Relaxed structures: Nb2Co

In Nb2Co, every Nb atom was replaced by V, Mo or Hf. Each began in the structure of Nb2Co, and the atoms and the lattice relaxed within its symmetry.

Nb2Co (I4/mcm), relaxed in r2SCAN (VASP):
{"group": "I4/mcm", "cell": {"a": 6.075, "c": 4.997}, "sites": [["Co", "4a", 0, 0, 0.25], ["Nb", "8h", 0.16, 0.34, 0]]}

Nb2Co (I4/mcm), relaxed in PBEsol (VASP):
{"group": "I4/mcm", "cell": {"a": 6.043, "c": 4.938}, "sites": [["Co", "4a", 0, 0, 0.25], ["Nb", "8h", 0.1597, 0.3403, 0]]}

Nb2Co (I4/mcm), relaxed in SG4 (VASP):
{"group": "I4/mcm", "cell": {"a": 6.048, "c": 4.941}, "sites": [["Co", "4a", 0, 0, 0.25], ["Nb", "8h", 0.1598, 0.3402, 0]]}

V2Co (I4/mcm), relaxed in PBEsol (VASP):
{"group": "I4/mcm", "cell": {"a": 5.607, "c": 4.652}, "sites": [["Co", "4a", 0, 0, 0.25], ["V", "8h", 0.1561, 0.3439, 0]]}

V2Co (I4/mcm), relaxed in SG4 (VASP):
{"group": "I4/mcm", "cell": {"a": 5.619, "c": 4.656}, "sites": [["Co", "4a", 0, 0, 0.25], ["V", "8h", 0.1564, 0.3436, 0]]}

Mo2Co (I4/mcm), relaxed in r2SCAN (VASP):
{"group": "I4/mcm", "cell": {"a": 5.909, "c": 4.763}, "sites": [["Co", "4a", 0, 0, 0.25], ["Mo", "8h", 0.1565, 0.3435, 0.5]]}

Mo2Co (I4/mcm), relaxed in SG4 (VASP):
{"group": "I4/mcm", "cell": {"a": 5.882, "c": 4.726}, "sites": [["Co", "4a", 0, 0, 0.25], ["Mo", "8h", 0.1568, 0.3432, 0.5]]}

Hf2Co (I4/mcm), relaxed in PBEsol (VASP):
{"group": "I4/mcm", "cell": {"a": 6.17, "c": 5.434}, "sites": [["Co", "4a", 0, 0, 0.25], ["Hf", "8h", 0.1749, 0.3251, 0]]}

Hf2Co (I4/mcm), relaxed in SG4 (VASP):
{"group": "I4/mcm", "cell": {"a": 6.185, "c": 5.445}, "sites": [["Co", "4a", 0, 0, 0.25], ["Hf", "8h", 0.175, 0.325, 0]]}

V2Co (I4/mcm), held on the lattice of Nb2Co, relaxed in r2SCAN (VASP):
{"group": "I4/mcm", "cell": {"a": 6.075, "c": 4.997}, "sites": [["Co", "4a", 0, 0, 0.25], ["V", "8h", 0.1619, 0.3381, 0]]}

V2Co (I4/mcm), held on the lattice of Nb2Co, relaxed in PBEsol (VASP):
{"group": "I4/mcm", "cell": {"a": 6.043, "c": 4.938}, "sites": [["Co", "4a", 0, 0, 0.25], ["V", "8h", 0.1616, 0.3384, 0]]}

V2Co (I4/mcm), held on the lattice of Nb2Co, relaxed in SG4 (VASP):
{"group": "I4/mcm", "cell": {"a": 6.048, "c": 4.941}, "sites": [["Co", "4a", 0, 0, 0.25], ["V", "8h", 0.1617, 0.3383, 0]]}
